Relaxed structures from a DFT study of interstitial H in a stack of amorphous SiO2 between TiN(001) electrodes with 1.7 more O per nm²

They can include metastable forms and reference structures, such as a clean host or a free molecule. Learned potentials proposed many of the starting structures, and made any amorphous part.

A periodic cell (HN65O92Si44Ti65), relaxed in r2SCAN:
267
Lattice="10.79 0 0 0 10.79 0 -0.142 -1.2255 29.3194" pbc="T T T"
N 4.901 5.168 0.045
N 2.391 6.893 0.035
Ti 4.426 7.322 0.042
N 3.997 9.334 0.043
N 1.546 0.207 0.111
Ti 3.622 0.568 0.083
N 5.742 1.035 0.121
Ti 7.83 1.393 0.121
N 9.925 1.863 0.106
N 3.232 2.696 0.056
Ti 9.575 3.962 0.084
N 0.774 4.351 0.063
N 6.582 7.708 0.119
N 10.689 8.522 0.137
N 8.246 10.179 0.061
Ti 1.192 2.285 0.194
Ti 2.816 4.758 0.158
N 9.029 6.038 0.159
Ti 8.64 8.124 0.216
Ti 10.285 10.606 0.222
N 3.661 0.619 2.145
N 5.334 3.119 2.124
N 9.453 3.945 2.148
N 2.829 4.781 2.141
Ti 4.935 5.184 2.135
N 6.976 5.599 2.124
N 4.471 7.258 2.136
N 6.134 9.755 2.148
Ti 1.596 0.15 2.207
Ti 5.729 1.041 2.161
N 7.802 1.469 2.154
Ti 9.872 1.898 2.209
N 1.179 2.283 2.164
Ti 3.303 2.693 2.158
Ti 0.717 4.397 2.195
Ti 9.037 5.988 2.2
N 0.334 6.436 2.161
Ti 2.411 6.904 2.171
Ti 6.521 7.658 2.19
N 8.634 8.096 2.195
Ti 10.763 8.483 2.224
N 1.991 8.923 2.174
Ti 4.036 9.335 2.154
Ti 8.196 10.191 2.203
N 10.289 10.584 2.2
Ti 7.378 3.536 2.276
Ti 3.669 0.624 4.23
N 1.585 0.198 4.299
N 5.719 1.031 4.278
Ti 7.79 1.426 4.304
N 9.88 1.867 4.322
Ti 1.183 2.279 4.315
N 3.241 2.694 4.268
Ti 5.287 3.118 4.322
N 7.391 3.536 4.289
Ti 9.482 3.954 4.261
N 0.75 4.365 4.3
Ti 2.823 4.775 4.254
N 4.894 5.191 4.267
Ti 6.952 5.618 4.264
N 9.044 6.014 4.309
Ti 0.338 6.436 4.307
N 2.399 6.857 4.291
Ti 4.471 7.262 4.283
N 6.546 7.683 4.3
Ti 8.628 8.093 4.322
N 10.715 8.49 4.307
N 4.063 9.34 4.291
Ti 6.149 9.741 4.296
N 8.209 10.157 4.306
Ti 10.281 10.56 4.303
Ti 1.987 8.922 4.374
N 10.287 -0.221 6.43
Ti 1.617 0.191 6.413
N 3.659 0.631 6.435
Ti 5.71 1.026 6.391
N 7.798 1.455 6.437
Ti 9.873 1.878 6.359
N 1.153 2.275 6.384
Ti 3.208 2.675 6.361
N 5.315 3.122 6.405
Ti 7.432 3.561 6.397
Ti 0.682 4.358 6.417
N 2.815 4.773 6.417
Ti 4.926 5.209 6.393
N 6.965 5.599 6.447
Ti 9.017 5.961 6.416
Ti 2.414 6.856 6.407
N 4.47 7.269 6.44
Ti 6.53 7.651 6.405
N 8.625 8.069 6.426
Ti 10.711 8.478 6.41
Ti 4.075 9.368 6.421
N 6.14 9.746 6.43
Ti 8.192 10.158 6.404
N 9.456 3.918 6.467
N 0.323 6.419 6.464
N 1.997 8.915 6.458
Ti 7.737 1.427 8.428
Ti 1.252 2.276 8.402
N 3.227 2.725 8.398
Ti 5.284 3.131 8.373
N 0.72 4.293 8.447
Ti 2.837 4.758 8.439
Ti 8.613 8.049 8.425
N 1.596 0.193 8.488
N 5.74 1.059 8.526
N 7.375 3.533 8.521
N 4.868 5.194 8.529
N 2.433 6.837 8.512
Ti 4.459 7.268 8.488
N 6.538 7.665 8.469
Ti 2.002 8.944 8.487
N 4.059 9.399 8.501
N 8.223 10.152 8.492
Ti 10.256 10.426 8.45
N 9.018 6.01 8.55
N 10.693 8.465 8.553
Ti 6.157 9.764 8.615
Ti 0.362 6.427 8.665
Ti 3.698 0.698 8.761
Ti 6.892 5.62 8.781
Ti 9.376 4.074 8.871
N 9.819 1.766 9.021
O 1.141 2.065 10.523
O 0.603 6.038 10.466
O 6.305 9.622 10.461
O 3.619 1.397 10.585
Si 10.418 1.434 10.604
O 6.787 5.773 10.618
O 10.488 -0.235 10.659
O 9.317 4.125 10.742
O 2.635 4.061 10.872
O 4.168 8.019 10.891
O 1.78 8.806 10.893
Si 2.586 2.418 11.276
Si 1.517 5.179 11.468
Si 5.435 8.907 11.568
O 8.532 7.457 11.716
Si 0.657 9.697 11.709
Si 2.825 7.858 11.817
Si 7.153 6.587 11.949
O 9.829 1.992 11.99
O 2.453 6.328 12.12
Si 9.864 3.631 12.193
O 0.564 4.271 12.402
O 6.101 7.713 12.398
O 1.324 0.035 12.587
O 10.686 8.624 12.582
O 4.915 10.026 12.596
O 2.485 2.243 12.882
Si 9.354 7.88 13.066
O 7.285 5.661 13.262
O 2.976 8.527 13.269
O 9.091 3.913 13.574
Si 1.974 0.955 13.768
O 9.731 6.476 13.785
Si 4.032 9.619 13.901
O 8.534 8.859 14.043
Si 8.6 5.346 14.155
O 3.224 0.136 14.373
O 0.869 1.256 14.877
O 4.936 8.947 15.017
Si 8.686 9.229 15.646
O 8.317 5.448 15.73
O 9.805 -0.411 15.797
O 7.213 9.621 16.197
Si 0.279 0.535 16.261
O 9.259 7.878 16.332
Si 5.668 9.107 16.475
Si 9.134 6.352 16.83
H 3.36 0.973 16.891
O 1.438 -0.211 17.029
O 10.544 5.602 17.044
O 5.787 7.615 17.141
O 10.418 1.699 17.178
O 4.755 10.038 17.374
Si 3.087 -0.263 17.675
O 2.647 8.874 18.042
O 1.884 6.192 18.291
O 8.438 6.415 18.278
Si 0.563 5.262 18.423
O 0.588 3.643 18.602
Si 10.533 2.244 18.689
Si 5.622 7.275 18.72
O 6.118 5.729 18.949
Si 2.602 7.55 18.897
O 3.263 0.416 19.204
O 8.996 2.334 19.265
O 4.12 7.144 19.258
O 6.329 8.537 19.521
O 6.938 0.508 19.736
O 0.527 1.209 19.66
O 10.486 5.735 19.727
Si 8.969 6.271 19.805
O 6.636 3.155 20.001
Si 7.691 1.908 20.144
Si 6.496 4.77 20.194
O 1.893 7.785 20.365
Si 6.362 9.903 20.43
O 8.996 7.707 20.489
O 7.983 5.281 20.637
Si 3.477 0.269 20.773
O 10.136 -0.804 20.917
O 2.481 5.211 20.901
O 4.859 -0.608 21.03
Si 0.519 0.32 21.008
O 2.006 -0.252 21.341
O 5.333 5.044 21.291
Si 2.049 6.694 21.529
Si 9.017 8.959 21.479
O 7.516 9.574 21.563
O 3.7 1.638 21.676
O 8.187 1.701 21.7
Si 3.838 5.205 21.852
O 0.027 1.29 22.226
O 3.449 6.704 22.441
O 0.747 6.74 22.457
Si 9.362 1.657 22.808
O 3.635 4.029 22.924
O 9.51 8.426 22.943
Si 3.689 2.431 23.074
O 9.204 5.826 23.162
O 9.516 3.152 23.418
Si 10.252 7.049 23.361
O 7.117 4.123 23.723
O 5.141 2.191 23.838
Si 8.705 4.471 23.87
O 9.04 0.575 24.02
O 2.347 2.101 23.964
Si 6.132 3.183 24.626
O 0.006 7.213 24.895
O 3.903 0.151 25.118
O 1.795 9.24 25.065
Si 1.448 2.193 25.294
O 9.068 4.739 25.428
Si 9.707 0.227 25.466
O 0.32 1.05 25.494
O 5.154 4.176 25.477
O 4.154 8.256 25.534
O 0.687 3.591 25.552
O 6.317 6.617 25.595
O 7.123 2.434 25.682
Si 3.24 9.555 25.672
Si 0.564 8.434 25.79
O 10.118 9.501 25.906
Si 10.213 4.17 26.389
Si 5.814 5.282 26.421
Si 5.306 7.592 26.424
O 2.498 1.981 26.541
O 8.625 0.627 26.644
Si 3.745 0.945 26.564
Si 7.964 2.094 27.011
O 3.255 -0.546 27.243
O 9.389 2.973 27.227
O 4.657 6.216 27.238
O 1.226 7.96 27.204
O 4.994 1.597 27.275
O 6.889 4.643 27.394
O -0.02 5.23 27.433
O 5.997 8.618 27.403
N 7.38 2.133 28.667
Ti 1.711 7.731 28.995
Ti 5.113 1.852 29.162
Ti 6.838 4.497 29.271
Ti 0.191 5.246 29.27
Ti 6.063 8.54 29.286

A periodic cell (HN65O92Si44Ti65, net moment 1 μB), relaxed in r2SCAN:
267
Lattice="10.79 0 0 0 10.79 0 -0.142 -1.2255 29.3194" pbc="T T T"
N 3.233 2.696 0.042
N 4.902 5.169 0.031
N 2.394 6.888 0.026
Ti 4.431 7.316 0.045
N 4.005 9.334 0.038
N 1.549 0.214 0.107
Ti 3.628 0.568 0.087
N 5.743 1.032 0.11
Ti 7.827 1.387 0.122
N 9.928 1.864 0.097
Ti 9.58 3.961 0.087
N 0.776 4.351 0.055
N 9.033 6.036 0.144
N 6.583 7.705 0.104
N 10.686 8.521 0.13
N 8.248 10.18 0.051
Ti 1.197 2.284 0.193
Ti 2.818 4.765 0.154
Ti 8.645 8.123 0.208
Ti 10.288 10.607 0.217
N 3.664 0.623 2.143
N 7.805 1.471 2.149
Ti 3.309 2.697 2.15
N 5.339 3.122 2.113
N 9.457 3.947 2.146
N 2.832 4.784 2.135
Ti 4.938 5.187 2.128
N 6.98 5.601 2.117
N 4.476 7.26 2.131
Ti 4.043 9.338 2.148
N 6.138 9.757 2.14
Ti 1.599 0.157 2.2
Ti 5.732 1.044 2.155
Ti 9.874 1.9 2.202
N 1.183 2.287 2.161
Ti 0.721 4.398 2.187
Ti 9.041 5.991 2.189
N 0.336 6.438 2.152
Ti 2.414 6.905 2.163
Ti 6.527 7.658 2.179
N 8.636 8.098 2.187
Ti 10.761 8.485 2.214
N 1.993 8.926 2.151
Ti 8.199 10.192 2.196
N 10.292 10.587 2.193
Ti 7.382 3.54 2.267
Ti 3.673 0.63 4.228
Ti 2.829 4.782 4.25
N 1.591 0.204 4.291
N 5.724 1.037 4.269
Ti 7.794 1.433 4.295
N 9.885 1.873 4.313
Ti 1.188 2.286 4.307
N 3.246 2.7 4.26
Ti 5.294 3.123 4.308
N 7.395 3.542 4.282
Ti 9.485 3.961 4.258
N 0.755 4.37 4.292
N 4.9 5.196 4.258
Ti 6.958 5.622 4.253
N 9.05 6.02 4.3
Ti 0.343 6.441 4.297
N 2.404 6.862 4.28
Ti 4.477 7.267 4.275
N 6.551 7.688 4.288
Ti 8.634 8.096 4.31
N 10.72 8.496 4.297
N 4.067 9.346 4.281
Ti 6.153 9.748 4.288
N 8.215 10.162 4.296
Ti 10.287 10.566 4.296
Ti 1.992 8.927 4.357
Ti 9.879 1.886 6.347
N 10.293 -0.212 6.418
Ti 1.619 0.203 6.403
N 3.665 0.64 6.432
Ti 5.72 1.036 6.383
N 7.806 1.464 6.427
N 1.159 2.284 6.375
Ti 3.213 2.688 6.353
N 5.321 3.13 6.396
Ti 7.435 3.569 6.391
Ti 0.693 4.365 6.409
N 2.821 4.782 6.402
Ti 4.932 5.218 6.386
N 6.972 5.607 6.441
Ti 9.024 5.97 6.41
Ti 2.42 6.86 6.393
N 4.477 7.277 6.421
Ti 6.539 7.659 6.391
N 8.633 8.079 6.411
Ti 10.718 8.488 6.399
N 2.004 8.925 6.44
Ti 4.083 9.373 6.406
N 6.147 9.754 6.416
Ti 8.2 10.168 6.391
N 9.462 3.928 6.466
N 0.33 6.428 6.453
Ti 10.267 -0.352 8.434
Ti 7.742 1.437 8.418
Ti 1.259 2.288 8.39
N 3.232 2.739 8.391
Ti 5.292 3.141 8.367
N 0.729 4.308 8.446
Ti 2.844 4.772 8.421
Ti 8.621 8.06 8.405
N 1.598 0.202 8.485
N 5.75 1.069 8.518
N 7.38 3.545 8.516
N 4.879 5.204 8.528
N 9.028 6.027 8.545
N 2.442 6.851 8.499
Ti 4.468 7.279 8.459
N 6.546 7.675 8.451
N 10.704 8.479 8.545
Ti 2.011 8.951 8.459
N 4.066 9.403 8.495
N 8.233 10.163 8.479
Ti 0.373 6.441 8.643
Ti 6.165 9.774 8.574
Ti 3.709 0.702 8.712
Ti 9.388 4.09 8.824
Ti 6.901 5.636 8.76
N 9.825 1.774 9.024
O 6.341 9.621 10.441
O 1.154 2.086 10.525
O 0.626 6.075 10.469
O 3.647 1.423 10.577
Si 10.428 1.457 10.596
O 6.821 5.837 10.627
O 10.497 -0.217 10.68
O 9.331 4.147 10.728
O 2.651 4.093 10.865
O 4.168 8.036 10.902
O 1.764 8.784 10.929
Si 2.613 2.448 11.236
Si 1.53 5.207 11.459
Si 5.445 8.933 11.528
Si 0.666 9.715 11.709
O 8.54 7.537 11.79
Si 2.836 7.862 11.832
O 9.858 2.016 11.998
Si 7.159 6.645 11.955
Si 9.883 3.662 12.161
O 2.461 6.339 12.162
O 0.579 4.302 12.406
O 6.101 7.767 12.417
O 4.919 10.081 12.538
O 1.406 0.038 12.557
O 10.687 8.718 12.674
O 2.52 2.284 12.864
Si 9.362 7.948 13.127
O 7.29 5.723 13.284
O 3.018 8.547 13.291
O 9.11 3.958 13.553
Si 2.032 0.98 13.705
Si 4.069 9.671 13.843
O 9.731 6.545 13.86
Si 8.611 5.377 14.141
O 8.569 8.928 14.154
O 3.276 0.184 14.379
O 0.902 1.234 14.829
O 5.038 9.036 14.952
O 8.325 5.425 15.733
Si 8.735 9.243 15.748
O 9.996 -0.521 15.972
Si 0.426 0.551 16.236
O 7.24 9.693 16.306
O 9.217 7.865 16.439
Si 5.666 9.181 16.43
Si 9.119 6.309 16.846
O 1.834 0.065 16.918
H 3.059 2.78 16.998
O 10.546 5.583 17.08
O 4.55 -0.677 17.206
O 10.542 1.661 17.184
O 5.699 7.723 17.162
Si 3.032 -0.548 17.839
O 2.407 8.762 18.113
O 8.412 6.326 18.293
O 1.893 6.083 18.356
Si 0.527 5.209 18.464
Si 10.55 2.194 18.703
O 0.582 3.601 18.652
Si 5.604 7.317 18.733
O 6.071 5.768 18.954
Si 2.536 7.427 19.003
O 3.296 0.354 19.177
O 9.001 2.272 19.222
O 4.098 7.236 19.278
O 6.315 8.582 19.508
O 0.551 1.139 19.641
O 6.91 0.52 19.733
O 10.461 5.705 19.76
Si 8.946 6.255 19.822
O 6.652 3.171 19.949
Si 7.692 1.912 20.135
Si 6.473 4.779 20.186
O 1.843 7.713 20.445
O 8.972 7.715 20.452
Si 6.376 9.92 20.456
O 7.942 5.295 20.659
Si 3.486 0.268 20.797
O 10.152 -0.84 20.918
O 2.469 5.175 20.945
O 4.859 -0.61 21.035
Si 0.516 0.294 21.024
O 2.019 -0.278 21.311
O 5.302 5.022 21.27
Si 9.024 8.934 21.489
Si 2.016 6.628 21.626
O 7.53 9.578 21.566
O 3.694 1.645 21.656
O 8.196 1.698 21.674
Si 3.832 5.172 21.894
O 0.023 1.291 22.2
O 0.712 6.66 22.525
O 3.437 6.666 22.488
Si 9.359 1.656 22.811
O 9.509 8.395 22.937
O 3.645 3.998 22.951
Si 3.69 2.398 23.102
O 9.146 5.823 23.172
O 9.511 3.159 23.379
Si 10.214 7.015 23.423
O 7.1 4.087 23.706
O 5.148 2.156 23.829
O 2.33 2.069 23.939
Si 8.679 4.452 23.883
O 9.04 0.56 23.993
Si 6.126 3.157 24.644
O -0.028 7.197 24.935
O 3.881 0.131 25.107
O 1.784 9.208 25.051
Si 1.442 2.176 25.291
O 9.07 4.716 25.423
Si 9.7 0.214 25.462
O 0.315 1.032 25.453
O 0.678 3.574 25.521
O 5.144 4.157 25.467
O 4.147 8.239 25.521
O 6.296 6.595 25.576
O 7.138 2.415 25.666
Si 3.225 9.533 25.678
Si 0.562 8.422 25.825
O 10.108 9.489 25.882
Si 10.22 4.157 26.395
Si 5.802 5.265 26.424
Si 5.298 7.577 26.422
O 2.498 1.964 26.52
O 8.621 0.619 26.621
Si 3.747 0.924 26.566
Si 7.965 2.087 27.019
O 3.243 -0.561 27.235
O 9.4 2.953 27.21
O 4.646 6.201 27.226
O 1.229 7.969 27.221
O 4.997 1.586 27.252
O 6.888 4.622 27.375
O -0.006 5.224 27.414
O 5.996 8.607 27.385
N 7.381 2.125 28.656
Ti 1.724 7.726 29.053
Ti 5.111 1.852 29.17
Ti 6.838 4.498 29.276
Ti 0.192 5.246 29.274
Ti 6.062 8.536 29.287

A periodic cell (HN65O92Si44Ti65, net moment 0.2 μB), relaxed in r2SCAN:
267
Lattice="10.79 0 0 0 10.79 0 -0.142 -1.2255 29.3194" pbc="T T T"
N 4.904 5.17 0.041
N 2.393 6.897 0.029
Ti 4.427 7.328 0.044
N 3.999 9.336 0.043
N 1.549 0.209 0.11
Ti 3.625 0.566 0.085
N 5.744 1.038 0.118
Ti 7.832 1.392 0.119
N 9.927 1.867 0.101
N 3.234 2.698 0.055
Ti 9.578 3.962 0.084
N 0.776 4.354 0.059
N 6.586 7.713 0.117
N 10.692 8.524 0.139
N 8.25 10.182 0.056
Ti 1.197 2.289 0.191
Ti 2.819 4.763 0.157
N 9.032 6.039 0.16
Ti 8.645 8.128 0.214
Ti 10.289 10.611 0.221
N 3.667 0.623 2.145
N 5.341 3.124 2.119
N 9.46 3.949 2.148
N 2.835 4.786 2.139
Ti 4.941 5.188 2.131
N 6.982 5.603 2.123
N 4.478 7.262 2.135
N 6.14 9.76 2.145
Ti 1.602 0.154 2.205
Ti 5.735 1.046 2.158
N 7.808 1.473 2.151
Ti 9.878 1.903 2.206
N 1.185 2.287 2.162
Ti 3.309 2.697 2.157
Ti 0.724 4.401 2.192
Ti 9.045 5.992 2.198
N 0.34 6.44 2.159
Ti 2.417 6.909 2.17
Ti 6.527 7.662 2.188
N 8.641 8.1 2.192
Ti 10.771 8.488 2.222
N 1.998 8.927 2.173
Ti 4.043 9.339 2.153
Ti 8.203 10.195 2.201
N 10.296 10.589 2.198
Ti 7.385 3.541 2.273
Ti 3.679 0.63 4.229
N 1.597 0.204 4.297
N 5.73 1.037 4.274
Ti 7.8 1.432 4.3
N 9.891 1.873 4.318
Ti 1.194 2.286 4.312
N 3.253 2.7 4.266
Ti 5.298 3.124 4.32
N 7.402 3.542 4.287
Ti 9.492 3.96 4.261
N 0.761 4.371 4.298
Ti 2.834 4.781 4.252
N 4.905 5.196 4.264
Ti 6.962 5.623 4.26
N 9.056 6.02 4.307
Ti 0.35 6.441 4.303
N 2.41 6.863 4.288
Ti 4.482 7.268 4.278
N 6.557 7.688 4.295
Ti 8.639 8.098 4.318
N 10.726 8.496 4.305
N 4.074 9.346 4.288
Ti 6.159 9.747 4.293
N 8.221 10.163 4.302
Ti 10.293 10.566 4.3
Ti 1.999 8.928 4.372
N 10.303 -0.213 6.427
Ti 1.631 0.199 6.411
N 3.674 0.639 6.434
Ti 5.727 1.036 6.388
N 7.814 1.462 6.433
Ti 9.887 1.885 6.352
N 1.167 2.283 6.381
Ti 3.223 2.684 6.358
N 5.33 3.129 6.403
Ti 7.446 3.569 6.396
Ti 0.699 4.366 6.415
N 2.83 4.78 6.414
Ti 4.941 5.216 6.392
N 6.981 5.605 6.444
Ti 9.033 5.968 6.413
Ti 2.429 6.862 6.403
N 4.485 7.276 6.435
Ti 6.546 7.655 6.396
N 8.641 8.077 6.42
Ti 10.728 8.485 6.408
Ti 4.09 9.374 6.415
N 6.156 9.753 6.421
Ti 8.21 10.167 6.396
N 9.471 3.925 6.467
N 0.339 6.426 6.461
N 2.013 8.922 6.455
Ti 7.757 1.434 8.426
Ti 1.269 2.284 8.399
N 3.243 2.736 8.395
Ti 5.303 3.14 8.372
N 0.737 4.303 8.448
Ti 2.853 4.768 8.437
Ti 8.632 8.058 8.415
Ti 10.277 10.434 8.448
N 1.614 0.201 8.487
N 5.76 1.067 8.521
N 7.393 3.542 8.522
N 4.889 5.203 8.533
N 9.038 6.02 8.548
N 2.453 6.846 8.506
Ti 4.48 7.275 8.483
N 6.557 7.671 8.452
Ti 2.025 8.951 8.48
N 4.079 9.406 8.5
N 8.246 10.161 8.48
N 10.714 8.475 8.553
Ti 6.176 9.772 8.588
Ti 3.72 0.706 8.746
Ti 0.38 6.437 8.664
Ti 6.916 5.635 8.781
Ti 9.399 4.082 8.858
N 9.841 1.764 9.031
O 6.375 9.608 10.433
O 1.171 2.079 10.521
O 0.637 6.065 10.471
O 3.655 1.422 10.578
Si 10.451 1.437 10.607
O 6.841 5.838 10.619
O 10.531 -0.234 10.679
O 9.349 4.131 10.734
O 2.662 4.087 10.864
O 4.22 8.011 10.884
O 1.837 8.806 10.912
Si 2.619 2.444 11.257
Si 1.548 5.206 11.472
Si 5.485 8.922 11.534
Si 0.709 9.694 11.715
O 8.579 7.509 11.781
Si 2.89 7.867 11.834
O 9.875 2.001 11.997
Si 7.197 6.634 11.964
O 2.486 6.346 12.142
Si 9.898 3.644 12.181
O 0.594 4.293 12.402
O 6.143 7.759 12.418
O 4.958 10.08 12.52
O 1.413 0.027 12.576
O -0.031 8.623 12.612
O 2.522 2.271 12.869
Si 9.42 7.905 13.125
O 7.307 5.678 13.256
O 3.099 8.54 13.287
O 9.114 3.922 13.557
Si 2.058 0.961 13.735
O 9.748 6.486 13.839
Si 4.141 9.675 13.861
O 8.669 8.915 14.132
Si 8.612 5.343 14.153
O 3.338 0.192 14.358
O 0.972 1.191 14.883
O 5.136 9.108 14.964
O 8.281 5.384 15.719
Si 8.843 9.215 15.746
O 10.173 -0.654 15.94
O 7.38 9.797 16.246
Si 0.547 0.447 16.303
O 9.151 7.795 16.425
Si 5.806 9.304 16.435
Si 9.055 6.258 16.871
O 1.984 0.088 16.999
H 3.795 1.807 17.064
O 10.448 5.488 17.116
O 4.764 -0.489 17.208
O 10.516 1.523 17.174
O 5.875 7.856 17.161
Si 3.473 0.478 17.592
O 1.401 8.298 17.682
O 8.274 6.252 18.28
Si 0.426 5.088 18.5
O 1.869 5.769 18.455
Si 10.445 2.081 18.68
O 0.44 3.484 18.677
Si 2.177 7.393 18.674
Si 5.389 7.44 18.664
O 3.808 7.535 18.73
O 5.803 5.893 19.039
O 3.441 0.589 19.222
O 8.889 2.168 19.163
O 0.461 1.052 19.623
O 6.08 8.608 19.602
O 6.777 0.547 19.766
O 10.316 5.616 19.771
Si 8.83 6.236 19.804
O 6.593 3.224 19.882
Si 7.587 1.933 20.11
Si 6.321 4.827 20.167
O 1.793 7.668 20.276
O 8.893 7.714 20.403
Si 6.264 -0.843 20.505
O 7.771 5.362 20.672
Si 3.475 0.374 20.822
Si 0.482 0.249 21.013
O 2.354 5.112 21.028
O 10.138 9.889 20.98
O 4.801 -0.521 21.176
O 2.017 -0.229 21.282
O 5.18 4.893 21.306
Si 1.981 6.668 21.493
Si 8.952 8.905 21.468
O 7.48 9.596 21.551
O 8.135 1.749 21.658
O 3.63 1.756 21.7
Si 3.729 5.171 21.93
O -0.028 1.263 22.183
O 3.416 6.733 22.364
O 0.721 6.796 22.473
Si 9.309 1.635 22.778
O 9.38 8.343 22.934
Si 3.638 2.475 23.144
O 3.565 4.082 23.099
O 9.211 5.761 23.138
O 9.483 3.107 23.428
Si 10.209 7.02 23.365
O 7.091 4.107 23.725
O 5.101 2.197 23.863
Si 8.683 4.435 23.872
O 8.991 0.544 23.985
O 2.296 2.071 23.986
Si 6.108 3.184 24.646
O -0.047 7.204 24.9
O 3.868 0.142 25.119
O 1.766 9.226 25.062
Si 1.4 2.178 25.316
Si 9.656 0.214 25.443
O 9.046 4.724 25.425
O 0.26 1.047 25.475
O 5.144 4.181 25.502
O 4.135 8.248 25.534
O 0.666 3.588 25.566
O 6.307 6.622 25.595
O 7.105 2.433 25.688
Si 3.212 9.541 25.673
Si 0.529 8.425 25.786
O 10.08 9.493 25.882
Si 10.19 4.171 26.397
Si 5.814 5.29 26.433
Si 5.295 7.597 26.424
O 8.59 0.62 26.631
Si 3.715 0.929 26.57
O 2.448 1.945 26.56
Si 7.948 2.091 27.017
O 3.238 -0.564 27.246
O 9.376 2.965 27.229
O 4.656 6.222 27.245
O 1.196 7.963 27.201
O 4.965 1.596 27.266
O 6.898 4.652 27.396
O -0.044 5.238 27.432
O 5.989 8.626 27.397
N 7.368 2.132 28.67
Ti 1.707 7.733 28.992
Ti 5.111 1.853 29.157
Ti 6.841 4.503 29.276
Ti 0.192 5.247 29.272
Ti 6.068 8.542 29.284
